Monoclinic GaIBr from first principles

GaIBr was modelled from GaI2 (C2/m; itself a constructed crystal) by replacing 50% of the I by Br in an ordered pattern.

Structure relaxed by rVV10 in our DFT code. Relaxed separately: the hybrid HSE06+D3(BJ) (our DFT code) and the machine-learned potential PET-OMat-S+D3(BJ).

Computing times, on virtual CPUs of a shared AMD EPYC server
Method | k-points | One run
rVV10 (our DFT code) | 4×4×5 | 25 s on 1 CPU
TM (VASP) | 4×4×5 | not given
r2SCAN+D3(BJ) (GPAW) | 4×4×5 | not given
PBE0 (VASP) | 2×2×3 | not given
HSE06+D3(BJ) (our DFT code) | 3×3×3 | 44 s on 1 CPU
PET-OMat-S+D3(BJ) | n/a | under 1 s on 1 CPU
One run is the wall time to compute the 6-atom cell from scratch, at fixed geometry with those k-points, plus any analysis of its bands, orbitals and charges, which differs between methods. Semilocal runs correct the energies, forces and stresses of HSE06+D3(BJ) (our DFT code) for a coarse k-mesh, and a single run's time leaves them out.

Spin-orbit coupling is left out of the properties listed below, though the crystal holds I. The formation energy's elemental references include the Br2 molecule and the I2 molecule. HSE06+D3(BJ) (our DFT code): In tests on layered crystals, this functional made a layer's own lattice about 1% too small, and put the layers about 3% too close. The HSE06+D3(BJ) k-mesh is coarse, which can put its gap about 0.05 eV off. The geometry comes from the rVV10 functional, which tends to make lattice constants too large, by up to about 3%.

The crystal is monoclinic (C2/m). Its primitive cell in fractional coordinates:
a, b, c = 6.676, 6.676, 5.213 Å; α, β, γ = 98.4°, 98.4°, 75.71°
Ga 0.0711 0.0711 0.3366
Ga 0.9289 0.9289 0.6634
Br 0.7773 0.2227 0
Br 0.2227 0.7773 0
I 0.3175 0.3175 0.4524
I 0.6825 0.6825 0.5476

At 0 K, rVV10 finds no imaginary vibration at the zone centre, though PET-OMat-S+D3(BJ) finds a vibration that is very soft or unstable.

Property | Method and value
Band gap (eV) | rVV10 gives 1.46, HSE06+D3(BJ) gives 2.90
Formation energy (eV/atom) | rVV10 gives −0.864, HSE06+D3(BJ) gives −0.907, PET-OMat-S+D3(BJ) gives −0.847
Volume per atom (Å³) | rVV10 gives 36.88, HSE06+D3(BJ) gives 35.64, PET-OMat-S+D3(BJ) gives 37.36
Bulk modulus (GPa) | rVV10 gives 14, HSE06+D3(BJ) gives 12, PET-OMat-S+D3(BJ) gives 10
Harmonic-mean electron mass (m_e) | rVV10 gives 0.276, HSE06+D3(BJ) gives 0.336

In rVV10 the gap is indirect; the valence edge is mainly I p and Br p; the conduction edge is mainly Ga s and Br p.